Relaxed structures from a DFT study of interstitial H in amorphous InGaZnO4 (cooled at 3 K/ps)

They can include metastable forms and reference structures, such as a clean host or a free molecule. Learned potentials proposed many of the starting structures, and made any amorphous part.

A periodic cell (24 Ga, 1 H, 24 In, 96 O and 24 Zn atoms, charge +1), relaxed in r2SCAN:
169
Lattice="12.899 0 0 0 12.899 0 0 0 12.899" pbc="T T T"
O 5.413 6.675 0.198
O 1.771 2.899 0.288
O 7.8 4.778 0.308
O 5.192 3.903 0.361
O 2.213 7.796 0.522
O 11.005 8.549 0.539
O 8.016 7.985 0.641
O 6.971 1.584 0.687
O 8.68 10.887 0.749
O 0.189 5.235 0.791
Ga 9.655 7.302 0.914
Zn 2.083 0.925 1.062
Ga 6.211 5.291 1.128
O 3.332 10.363 1.089
Ga 5.278 1.116 1.237
Zn 3.489 3.552 1.188
In 4.363 8.341 1.168
Zn 1.478 9.647 1.152
In 8.478 0.114 1.339
In 9.74 4.297 1.333
In 12.828 3.254 1.418
Zn 10.372 10.146 1.421
O 5.29 12.175 1.572
Ga 11.59 0.151 1.72
In 1.71 6.202 1.81
Zn 7.585 9.496 1.883
O 3.705 1.755 1.951
O 0.193 1.237 2.064
O 10.138 1.222 2.098
Ga 3.745 11.545 2.443
O 2.894 4.705 2.533
O 9.708 6.326 2.497
O 11.284 11.436 2.543
O 5.793 9.117 2.567
O 2.223 12.522 2.743
O 11.369 3.938 2.787
O 3.359 7.376 2.839
O 8.576 3.635 2.925
O 6.108 5.574 2.902
O 9.267 9.387 3.004
O 1.239 9.637 3.038
O 8.067 12.183 3.205
O 5.708 1.461 3.499
O 0.679 6.805 3.516
Zn 11.889 5.596 3.649
Ga 1.091 0.767 3.697
Zn 10.119 2.407 3.704
In 8.007 5.497 3.787
Zn 7.187 2.591 3.936
In 4.158 5.681 3.913
Zn 10.003 7.967 4.034
Ga 2.007 8.199 3.966
Zn 6.312 12.517 3.954
Ga 3.922 2.015 4.065
O 1.989 2.277 4.065
In 9.723 11.209 4.065
O 4.631 11.315 4.075
Ga 5.118 9.428 4.238
In 0.196 10.53 4.573
O 12.736 12.652 4.572
O 4.188 3.682 4.858
O 3.498 8.9 4.914
O 8.675 1.927 5.04
O 11.141 9.893 5.021
O 11.254 6.876 5.064
O 8.463 7.046 5.055
O 11.406 2.116 5.225
Zn 1.918 3.806 5.325
O 7.262 4.133 5.258
O 0.014 4.574 5.291
O 6.413 9.279 5.505
Zn 3.423 11.973 5.531
O 2.405 5.786 5.627
O 5.218 6.305 5.628
O 3.693 0.942 5.687
O 0.987 8.584 5.67
O 6.953 12.421 5.813
O 9.982 12.427 5.838
Ga 11.614 0.433 5.897
In 0.366 6.591 5.902
Zn 6.762 7.444 6.035
O 1.649 11.222 6.025
Zn 5.588 4.256 6.056
Ga 8.424 0.523 6.17
Ga 11.684 3.616 6.2
Zn 9.787 6.509 6.412
O 10.095 4.564 6.526
Zn 8.448 3.381 6.579
Zn 11.166 9.291 6.797
In 2.656 9.379 6.796
In 6.327 10.808 6.899
O 4.229 10.908 6.966
O 1.881 2.948 7.158
In 3.732 6.031 7.198
Ga 3.117 1.603 7.338
O 12.453 0.464 7.514
O 7.931 1.577 7.653
O 7.548 7.028 7.774
O 10.339 7.872 7.827
O 5.348 4.748 7.887
O 3.572 7.904 7.936
O 12.118 10.467 7.934
O 0.071 6.235 7.986
In 0.911 11.87 7.957
O 11.976 3.403 8.051
O 4.619 2.184 8.244
O 7.794 10.237 8.232
Zn 6.176 1.085 8.46
In 0.982 4.366 8.528
Zn 10.379 4.522 8.537
O 2.727 0.178 8.59
O 8.405 4.09 8.568
O 2.245 10.377 8.707
Ga 4.003 11.365 8.816
O 5.797 12.138 8.758
Zn 11.837 1.625 8.922
O 2.957 4.995 8.901
In 8.592 8.381 8.933
In 6.819 5.594 9.105
Zn 11.767 7.176 9.197
Ga 4.326 3.723 9.251
Ga 8.481 2.41 9.414
O 5.103 9.804 9.373
O 9.998 1.416 9.625
Ga 4.224 8.234 9.615
Ga 11.544 10.595 9.646
Ga 6.737 10.632 9.758
H 9.928 12.384 9.92
O 10.753 5.561 10.105
O 6.9 1.849 10.244
O 10.016 11.451 10.217
O 0.171 11.588 10.221
O 5.41 7.017 10.27
O 11.392 8.881 10.319
O 3.177 2.776 10.547
O 5.673 4.314 10.505
O 0.544 4.209 10.584
O 8.066 6.543 10.58
O 12.442 1.518 10.737
O 2.721 8.37 10.703
O 7.94 9.329 10.676
In 3.25 0.742 10.831
In 1.855 10.299 10.807
O 3.576 11.523 10.765
O 8.873 3.445 11.183
Ga 9.187 5.283 11.24
O 0.111 7.056 11.415
O 6.773 11.545 11.372
Ga 0.085 0.012 11.584
Zn 6.956 0.514 11.608
Ga 2.006 3.766 11.56
Zn 4.664 5.623 11.579
In 10.484 1.648 11.713
Ga 1.94 7.081 11.732
Zn 8.742 11.073 11.741
In 12.077 5.142 11.83
In 6.808 7.909 11.824
O 2.772 5.447 11.934
In 6.822 3.223 12.019
Ga 12.136 8.6 12
O 1.79 0.09 12.24
O 8.889 0.366 12.176
O 4.84 0.629 12.231
O 0.53 9.867 12.386
O 5.347 9.275 12.465
In 4.922 11.279 12.49
O 10.21 5.875 12.705
O 11.618 12.836 12.799
O 11.181 3.3 12.888

A periodic cell (24 Ga, 1 H, 24 In, 96 O and 24 Zn atoms, charge +1), relaxed in HSE06:
169
Lattice="12.899 0 0 0 12.899 0 0 0 12.899" pbc="T T T"
O 5.43 6.678 0.218
O 1.754 2.921 0.299
O 5.192 3.918 0.334
O 7.801 4.757 0.335
O 2.237 7.778 0.534
O 10.996 8.554 0.53
O 6.95 1.568 0.638
O 8.025 8.016 0.607
O 8.689 10.902 0.749
O 0.197 5.237 0.798
Ga 9.645 7.308 0.89
Zn 2.08 0.945 1.04
Ga 5.236 1.084 1.07
Ga 6.21 5.279 1.136
O 3.348 10.345 1.106
Zn 3.501 3.534 1.21
In 4.379 8.339 1.183
Zn 1.502 9.64 1.159
In 8.481 0.122 1.33
In 9.733 4.312 1.341
In 12.805 3.259 1.395
Zn 10.373 10.15 1.429
O 5.283 12.172 1.502
Ga 11.589 0.171 1.721
In 1.727 6.193 1.812
O 3.739 1.724 1.872
Zn 7.594 9.503 1.878
O 10.131 1.228 2.096
O 0.19 1.261 2.071
Ga 3.763 11.569 2.418
O 2.932 4.725 2.527
O 9.662 6.346 2.48
O 11.269 11.463 2.538
O 5.801 9.12 2.57
O 2.228 12.519 2.712
O 11.367 3.955 2.768
O 8.582 3.648 2.937
O 6.104 5.555 2.909
O 3.369 7.382 2.855
O 9.271 9.406 3.016
O 1.201 9.621 3.042
O 8.074 12.205 3.193
O 0.709 6.788 3.514
O 5.687 1.484 3.617
Ga 1.12 0.767 3.673
Zn 10.114 2.412 3.706
Zn 11.94 5.581 3.656
In 7.995 5.497 3.787
In 4.159 5.688 3.923
Zn 7.186 2.61 3.963
Zn 9.981 7.935 3.997
Ga 2.007 8.205 3.963
Zn 6.328 12.55 3.968
O 2.046 2.254 4.07
In 9.729 11.227 4.055
O 4.64 11.342 4.053
Ga 3.955 2.012 4.171
Ga 5.116 9.452 4.229
In 0.205 10.534 4.579
O 12.775 12.662 4.569
O 4.168 3.705 4.91
O 3.489 8.946 4.897
O 11.274 6.883 5.039
O 11.157 9.939 5.029
O 8.678 1.942 5.06
O 8.463 7.031 5.058
O 11.409 2.125 5.23
Zn 1.935 3.799 5.349
O 7.269 4.155 5.275
O 0.025 4.571 5.297
O 6.394 9.288 5.507
Zn 3.428 11.957 5.533
O 5.201 6.316 5.633
O 2.401 5.791 5.654
O 1.005 8.566 5.674
O 3.675 0.925 5.752
O 6.99 12.402 5.818
O 9.995 12.45 5.814
Ga 11.635 0.437 5.877
In 0.378 6.587 5.908
Zn 6.756 7.452 6.034
O 1.647 11.206 6.033
Zn 5.599 4.293 6.067
Ga 8.438 0.53 6.178
Ga 11.697 3.617 6.209
Zn 9.826 6.51 6.38
O 10.116 4.571 6.538
Zn 8.461 3.392 6.583
Zn 11.143 9.325 6.798
In 2.663 9.367 6.791
In 6.322 10.815 6.891
O 4.23 10.895 6.973
O 1.866 2.943 7.184
In 3.725 6.028 7.212
Ga 3.096 1.6 7.382
O 12.457 0.445 7.502
O 7.929 1.569 7.66
O 7.485 7.04 7.797
O 10.31 7.888 7.817
O 5.332 4.755 7.903
O 3.567 7.899 7.939
In 0.901 11.85 7.95
O 0.053 6.225 7.978
O 12.109 10.469 7.951
O 11.983 3.396 8.054
O 7.775 10.238 8.221
O 4.601 2.175 8.282
Zn 6.171 1.083 8.475
In 0.972 4.371 8.544
Zn 10.388 4.51 8.548
O 2.705 0.169 8.617
O 8.409 4.091 8.568
O 2.234 10.37 8.695
Ga 3.995 11.342 8.821
O 5.779 12.128 8.758
Zn 11.832 1.61 8.909
O 2.943 4.985 8.896
In 8.556 8.384 8.9
In 6.804 5.589 9.118
Zn 11.746 7.181 9.185
Ga 4.312 3.723 9.267
Ga 8.479 2.414 9.41
O 5.089 9.794 9.385
O 9.994 1.429 9.629
Ga 4.216 8.22 9.62
Ga 6.724 10.62 9.745
Ga 11.547 10.588 9.661
H 9.926 12.364 9.94
O 10.759 5.565 10.111
O 6.912 1.855 10.248
O 10.015 11.434 10.226
O 0.169 11.576 10.232
O 5.396 7.011 10.288
O 11.422 8.876 10.326
O 5.671 4.308 10.505
O 3.16 2.769 10.558
O 0.536 4.214 10.596
O 8.046 6.518 10.589
O 7.922 9.305 10.647
O 12.428 1.505 10.726
O 2.704 8.358 10.693
In 3.225 0.73 10.792
In 1.842 10.277 10.789
O 3.548 11.498 10.765
O 8.865 3.456 11.179
Ga 9.197 5.283 11.23
O 0.119 7.051 11.449
O 6.781 11.528 11.356
Ga 0.086 0.014 11.578
Zn 6.999 0.496 11.577
Ga 2 3.768 11.567
Zn 4.671 5.606 11.611
In 10.492 1.653 11.706
Ga 1.946 7.078 11.745
Zn 8.73 11.039 11.741
In 12.081 5.154 11.842
In 6.798 7.901 11.815
O 2.771 5.445 11.924
In 6.834 3.234 12.011
Ga 12.148 8.595 12.01
O 4.842 0.593 12.133
O 1.789 0.119 12.215
O 8.912 0.376 12.184
O 0.551 9.849 12.385
In 4.916 11.25 12.448
O 5.343 9.26 12.466
O 10.205 5.873 12.704
O 11.637 12.861 12.805
O 11.165 3.309 12.883

A periodic cell (24 Ga, 24 In, 96 O and 24 Zn atoms), relaxed in r2SCAN:
168
Lattice="12.899 0 0 0 12.899 0 0 0 12.899" pbc="T T T"
O 5.407 6.67 0.208
O 1.76 2.863 0.292
O 5.155 3.906 0.383
O 7.764 4.772 0.406
O 2.225 7.776 0.518
O 10.998 8.529 0.508
O 8.018 7.997 0.63
O 6.95 1.569 0.68
O 8.699 10.929 0.705
O 0.178 5.2 0.797
Ga 9.645 7.286 0.897
Zn 2.074 0.888 1.042
Zn 1.471 9.627 1.135
O 3.329 10.334 1.084
Ga 5.252 1.08 1.171
Zn 3.464 3.514 1.221
Ga 6.172 5.291 1.168
In 4.364 8.337 1.158
In 8.495 0.132 1.316
In 9.708 4.267 1.299
In 12.795 3.214 1.387
Zn 10.37 10.134 1.379
O 5.292 12.15 1.536
Ga 11.599 0.126 1.724
In 1.718 6.17 1.79
Zn 7.597 9.529 1.843
O 3.712 1.712 1.942
O 0.2 1.22 2.072
O 10.152 1.192 2.128
Ga 3.757 11.524 2.422
O 9.699 6.314 2.485
O 5.806 9.128 2.538
O 11.287 11.402 2.527
O 2.878 4.677 2.56
O 2.224 12.483 2.714
O 11.347 3.917 2.75
O 3.369 7.351 2.825
O 8.588 3.602 2.937
O 6.094 5.581 2.939
O 9.27 9.369 2.981
O 1.236 9.619 3.022
O 8.067 12.164 3.177
O 5.722 1.445 3.535
O 0.691 6.792 3.491
Zn 11.904 5.571 3.599
Ga 1.113 0.728 3.685
Zn 10.126 2.397 3.712
In 8.016 5.478 3.773
In 4.145 5.67 3.933
Ga 2.025 8.188 3.936
Zn 7.204 2.568 3.961
Zn 9.995 7.944 4.034
In 9.725 11.188 4.041
Zn 6.335 12.511 3.966
Ga 3.955 1.979 4.095
O 2.029 2.216 4.089
O 4.645 11.317 4.059
Ga 5.145 9.434 4.215
O 12.751 12.606 4.542
In 0.198 10.483 4.58
O 4.204 3.662 4.86
O 3.523 8.896 4.881
O 11.266 6.823 5.031
O 11.133 9.852 5.013
O 8.695 1.918 5.079
O 8.493 6.995 5.083
O 11.451 2.091 5.193
O 0.054 4.548 5.215
Zn 1.958 3.778 5.319
O 7.285 4.124 5.26
O 6.449 9.278 5.469
Zn 3.435 11.943 5.532
O 2.43 5.772 5.625
O 5.226 6.29 5.634
O 1.017 8.555 5.64
O 3.744 0.904 5.712
O 6.987 12.405 5.822
O 10.002 12.407 5.812
Ga 11.636 0.403 5.86
In 0.383 6.563 5.863
Zn 6.771 7.437 6.021
O 1.663 11.186 6.021
Zn 5.611 4.252 6.051
Ga 8.456 0.505 6.203
Ga 11.749 3.595 6.166
Zn 9.848 6.407 6.407
Zn 8.471 3.386 6.595
O 10.16 4.481 6.599
In 2.688 9.345 6.773
Zn 11.129 9.283 6.808
In 6.361 10.78 6.901
O 4.262 10.875 6.953
O 1.999 2.973 7.162
In 3.747 6.004 7.21
Ga 3.153 1.566 7.352
O 12.501 0.414 7.46
O 7.979 1.534 7.707
O 7.415 7.098 7.806
O 10.31 7.819 7.783
O 5.33 4.702 7.884
O 3.618 7.888 7.92
O 12.104 10.421 7.947
O 12.175 3.365 7.965
O 0.126 6.241 7.953
In 0.903 11.787 7.973
O 7.841 10.246 8.22
O 4.638 2.13 8.294
Zn 6.208 1.045 8.468
O 8.308 4.153 8.517
In 1.045 4.385 8.53
O 2.729 0.137 8.586
Zn 10.457 4.178 8.659
O 2.288 10.32 8.683
Ga 4.031 11.32 8.811
O 5.814 12.107 8.759
Zn 11.974 1.595 8.853
In 8.593 8.363 8.922
O 2.988 5.016 8.959
In 6.785 5.605 9.105
Zn 11.75 7.122 9.13
Ga 4.33 3.69 9.266
Ga 8.398 2.524 9.427
O 5.146 9.782 9.376
O 10.197 2.183 9.505
Ga 4.251 8.219 9.607
Ga 11.459 10.579 9.659
Ga 6.795 10.624 9.766
O 10.779 5.489 10.068
O 6.887 1.842 10.244
O 0.224 11.503 10.187
O 5.397 6.988 10.294
O 11.432 8.784 10.255
O 10.141 11.519 10.339
O 3.159 2.743 10.543
O 5.652 4.299 10.521
O 0.541 4.16 10.582
O 8.073 6.567 10.552
O 12.468 1.382 10.674
O 2.734 8.321 10.686
O 7.926 9.299 10.654
In 3.222 0.7 10.801
In 1.865 10.238 10.784
O 3.581 11.482 10.752
O 8.731 3.534 11.196
Ga 9.209 5.312 11.167
O 0.127 7.01 11.449
O 6.824 11.541 11.384
Zn 6.999 0.504 11.584
In 10.545 1.614 11.589
Ga 2.002 3.733 11.567
Zn 4.65 5.605 11.598
Ga 0.075 12.782 11.565
Ga 1.949 7.051 11.734
Zn 8.91 11.137 11.687
In 12.074 5.118 11.822
In 6.812 7.905 11.813
O 2.761 5.411 11.97
Ga 12.124 8.567 11.955
In 6.795 3.236 12.06
O 1.781 0.048 12.228
O 8.916 0.492 12.16
O 4.826 0.612 12.193
O 5.337 9.258 12.441
O 0.526 9.829 12.37
In 4.951 11.265 12.451
O 10.19 5.859 12.681
O 11.166 3.269 12.837
O 11.641 12.833 12.81

A periodic cell (24 Ga, 1 H, 24 In, 96 O and 24 Zn atoms, charge -1), relaxed in r2SCAN:
169
Lattice="12.899 0 0 0 12.899 0 0 0 12.899" pbc="T T T"
O 11.179 3.499 0.026
O 5.395 6.688 0.2
O 1.769 2.866 0.306
O 5.194 3.923 0.279
O 7.827 4.787 0.296
O 11.614 12.128 0.273
O 2.224 7.852 0.511
O 8.027 8.205 0.489
O 11.002 8.697 0.514
O 8.728 10.994 0.728
O 6.91 1.631 0.796
O 0.242 5.256 0.772
Ga 9.626 7.501 0.927
Zn 2.077 0.851 1.103
Ga 6.226 5.272 1.083
In 4.357 8.429 1.139
Zn 1.453 9.693 1.126
O 3.298 10.376 1.121
Ga 5.223 1.069 1.195
Zn 3.524 3.499 1.167
Zn 10.591 10.47 1.219
In 8.462 0.205 1.29
In 12.85 3.278 1.421
In 9.75 4.477 1.373
O 5.324 12.149 1.577
In 1.794 6.211 1.747
Ga 11.61 0.099 1.895
Zn 7.607 9.616 1.891
O 3.706 1.747 2.023
O 0.174 1.257 2.096
O 10.162 1.166 2.213
Ga 3.754 11.556 2.438
O 2.97 4.714 2.476
O 9.605 6.428 2.453
O 5.81 9.141 2.541
O 11.398 3.988 2.783
O 3.38 7.395 2.804
O 11.362 11.388 2.814
O 2.221 12.52 2.806
O 8.635 3.691 2.95
O 6.12 5.576 2.86
O 9.265 9.364 2.958
O 1.144 9.599 3.001
O 8.037 12.154 3.123
O 5.757 1.487 3.54
O 0.745 6.753 3.469
Ga 1.116 0.81 3.739
Zn 10.144 2.454 3.717
Zn 12.035 5.568 3.671
In 7.994 5.571 3.774
Zn 7.219 2.629 3.902
In 4.176 5.709 3.888
Ga 1.975 8.2 3.932
Zn 6.294 12.521 3.9
Ga 3.953 2.027 4.029
O 1.99 2.335 4.059
Zn 10.043 8.016 4.075
In 9.626 11.153 4.067
O 4.611 11.32 4.081
Ga 5.095 9.442 4.204
In 0.053 10.564 4.455
O 12.769 12.722 4.641
O 4.215 3.703 4.818
O 3.481 8.875 4.869
O 11.295 6.822 5.029
O 8.68 1.973 5.076
O 8.522 7.033 5.125
O 11.046 9.804 5.062
O 11.407 2.148 5.248
O 7.289 4.185 5.226
Zn 1.999 3.824 5.343
O 0.076 4.568 5.306
O 6.432 9.271 5.428
O 3.734 0.936 5.59
O 2.434 5.797 5.647
O 5.236 6.292 5.613
O 0.964 8.528 5.633
Zn 3.341 11.964 5.571
O 7.013 12.349 5.733
O 9.968 12.437 5.799
Ga 11.579 0.46 5.919
O 1.555 11.119 5.938
Zn 5.615 4.255 6.025
In 0.391 6.575 5.957
Zn 6.763 7.457 6.011
Ga 8.407 0.525 6.152
Ga 11.802 3.589 6.265
Zn 9.898 6.41 6.394
Zn 8.517 3.453 6.513
O 10.222 4.506 6.677
In 2.609 9.329 6.752
In 6.308 10.784 6.841
Zn 11.064 9.32 6.868
O 4.209 10.785 6.897
O 2.058 3.016 7.17
In 3.764 5.997 7.214
Ga 3.161 1.555 7.27
O 12.41 0.468 7.545
O 7.905 1.48 7.675
O 7.305 7.089 7.814
O 10.279 7.805 7.812
O 5.296 4.642 7.867
O 3.541 7.874 7.916
In 0.806 11.789 7.872
O 0.091 6.259 8.036
O 11.868 10.57 8
O 12.242 3.351 8.06
O 2.719 12.833 8.058
O 7.759 10.187 8.196
O 4.565 2.055 8.395
O 8.26 4.157 8.419
Zn 6.157 1.014 8.585
In 1.075 4.408 8.58
O 5.764 12.064 8.639
Zn 10.49 4.223 8.704
O 2.123 10.319 8.659
Ga 3.912 11.391 8.713
In 8.527 8.319 8.894
O 3.003 5.035 8.994
Zn 12.113 1.595 9.068
In 6.754 5.56 9.097
Zn 11.688 7.157 9.195
Ga 8.388 2.525 9.251
Ga 4.314 3.66 9.308
O 10.209 2.251 9.388
O 5.012 9.807 9.39
Ga 4.175 8.214 9.6
Ga 6.664 10.611 9.699
Ga 11.23 10.713 9.719
H 1.51 1.153 9.875
O 10.722 5.525 10.129
O 7.169 1.574 10.276
O 5.294 6.934 10.286
O 11.241 8.889 10.298
O 12.872 11.526 10.283
O 9.713 11.452 10.418
O 5.777 4.197 10.49
O 8.011 6.575 10.535
O 0.506 4.156 10.635
O 7.768 9.226 10.609
O 3.488 11.643 10.641
O 2.689 8.428 10.679
O 3.341 2.922 10.785
In 1.795 10.369 10.755
Zn 8.273 12.886 10.83
In 2.869 0.819 10.973
O 12.186 1.283 10.988
O 8.762 3.575 11.129
Ga 9.124 5.385 11.302
O 6.853 11.616 11.264
O 0.101 7.114 11.374
In 10.409 2.144 11.548
Ga 2.005 3.833 11.616
Zn 4.663 5.458 11.611
Ga 1.936 7.16 11.725
In 12.076 5.255 11.845
In 6.67 7.863 11.796
Zn 8.65 10.48 11.813
Ga 12.731 12.636 11.809
Ga 12.087 8.659 11.928
In 6.855 2.973 12.027
O 2.743 5.519 11.991
O 9.105 0.825 12.315
O 0.541 9.833 12.343
In 4.958 11.429 12.348
O 4.445 0.625 12.387
O 5.323 9.385 12.424
O 1.559 12.776 12.439
O 10.193 6.054 12.701

A periodic cell (24 Ga, 1 H, 24 In, 96 O and 24 Zn atoms, charge -1), relaxed in HSE06:
169
Lattice="12.899 0 0 0 12.899 0 0 0 12.899" pbc="T T T"
O 11.174 3.508 0.023
O 5.415 6.69 0.206
O 1.769 2.883 0.311
O 5.211 3.927 0.267
O 7.839 4.777 0.317
O 11.638 12.138 0.285
O 2.252 7.828 0.519
O 8.043 8.23 0.457
O 10.998 8.709 0.507
O 8.735 11.008 0.721
O 6.907 1.617 0.765
O 0.262 5.251 0.766
Ga 9.627 7.506 0.908
Zn 2.075 0.881 1.111
Ga 5.215 1.052 1.117
Ga 6.235 5.269 1.083
Zn 1.471 9.675 1.137
Zn 3.537 3.5 1.167
In 4.369 8.424 1.157
O 3.304 10.346 1.164
Zn 10.6 10.493 1.207
In 8.47 0.212 1.285
In 12.842 3.288 1.406
In 9.754 4.492 1.381
O 5.306 12.146 1.529
In 1.799 6.211 1.759
Ga 11.613 0.115 1.897
Zn 7.62 9.615 1.889
O 3.744 1.746 2
O 0.17 1.28 2.101
O 10.162 1.172 2.213
O 9.585 6.446 2.438
Ga 3.765 11.567 2.431
O 3.007 4.741 2.455
O 5.819 9.135 2.547
O 11.405 4.007 2.765
O 3.382 7.4 2.824
O 11.356 11.411 2.816
O 2.236 12.537 2.801
O 6.13 5.576 2.857
O 8.65 3.709 2.963
O 9.256 9.39 2.986
O 1.105 9.584 3.01
O 8.05 12.184 3.117
O 0.757 6.747 3.466
O 5.764 1.502 3.593
Ga 1.131 0.824 3.729
Zn 10.14 2.458 3.721
Zn 12.05 5.57 3.683
In 7.993 5.578 3.768
Zn 7.226 2.65 3.927
In 4.186 5.711 3.883
Ga 1.968 8.206 3.939
Zn 6.311 12.545 3.916
Ga 3.969 2.031 4.035
O 2.011 2.344 4.038
Zn 10.034 8.021 4.073
In 9.63 11.175 4.059
O 4.63 11.335 4.067
Ga 5.094 9.455 4.2
In 0.046 10.584 4.445
O 12.788 12.742 4.636
O 4.216 3.712 4.816
O 3.469 8.92 4.852
O 11.304 6.836 5.03
O 8.677 1.991 5.112
O 8.52 7.027 5.118
O 11.058 9.837 5.068
O 7.291 4.212 5.232
O 11.399 2.163 5.261
O 0.07 4.571 5.316
Zn 2.003 3.814 5.355
O 6.406 9.269 5.444
O 3.702 0.932 5.586
O 5.216 6.3 5.609
O 0.988 8.499 5.647
Zn 3.341 11.952 5.564
O 2.426 5.784 5.669
O 7.044 12.328 5.737
O 9.977 12.457 5.781
Ga 11.589 0.472 5.909
O 1.541 11.106 5.93
Zn 5.611 4.274 6.023
In 0.398 6.566 5.97
Zn 6.756 7.453 6.011
Ga 8.414 0.527 6.166
Ga 11.799 3.599 6.278
Zn 9.909 6.429 6.39
Zn 8.525 3.485 6.511
O 10.229 4.526 6.7
In 2.615 9.323 6.745
In 6.296 10.791 6.836
Zn 11.055 9.356 6.876
O 4.204 10.78 6.897
O 2.039 2.997 7.176
In 3.756 5.995 7.216
Ga 3.152 1.547 7.271
O 12.407 0.453 7.538
O 7.906 1.426 7.708
O 7.3 7.062 7.816
O 10.259 7.834 7.818
O 5.285 4.657 7.868
O 3.538 7.869 7.911
In 0.807 11.781 7.851
O 0.077 6.245 8.036
O 11.873 10.578 8.023
O 12.24 3.346 8.066
O 2.713 12.821 8.05
O 7.726 10.172 8.188
O 4.566 2.06 8.374
O 8.245 4.132 8.421
Zn 6.144 1.001 8.614
In 1.065 4.402 8.584
O 2.11 10.313 8.644
O 5.744 12.051 8.643
Zn 10.489 4.214 8.72
Ga 3.897 11.379 8.712
In 8.492 8.315 8.872
O 2.989 5.015 8.973
Zn 12.097 1.581 9.061
In 6.749 5.543 9.102
Ga 8.385 2.5 9.24
Zn 11.675 7.161 9.192
Ga 4.302 3.653 9.301
O 10.202 2.257 9.4
O 4.992 9.801 9.398
Ga 4.164 8.205 9.597
Ga 6.646 10.597 9.691
Ga 11.24 10.706 9.74
H 1.5 1.109 9.868
O 10.724 5.525 10.14
O 7.177 1.575 10.291
O 5.291 6.938 10.288
O 11.279 8.885 10.308
O 12.873 11.514 10.311
O 9.71 11.423 10.422
O 5.765 4.188 10.482
O 7.993 6.551 10.543
O 0.507 4.163 10.639
O 7.75 9.204 10.589
O 3.459 11.617 10.643
O 2.669 8.409 10.663
In 1.78 10.341 10.732
O 3.317 2.902 10.764
Zn 8.272 12.875 10.852
In 2.853 0.8 10.966
O 12.165 1.275 10.985
O 8.765 3.58 11.142
Ga 9.13 5.386 11.302
O 6.85 11.595 11.252
O 0.109 7.104 11.409
In 10.406 2.152 11.551
Ga 2.006 3.831 11.611
Zn 4.672 5.46 11.614
Ga 1.943 7.151 11.735
In 6.661 7.863 11.792
Zn 8.637 10.452 11.809
Ga 12.741 12.647 11.813
In 12.082 5.255 11.851
Ga 12.104 8.652 11.941
In 6.867 2.986 12.021
O 2.751 5.511 11.967
O 4.456 0.602 12.328
O 9.127 0.82 12.318
O 0.569 9.809 12.346
In 4.955 11.41 12.321
O 5.314 9.377 12.431
O 1.558 12.811 12.451
O 10.196 6.054 12.702
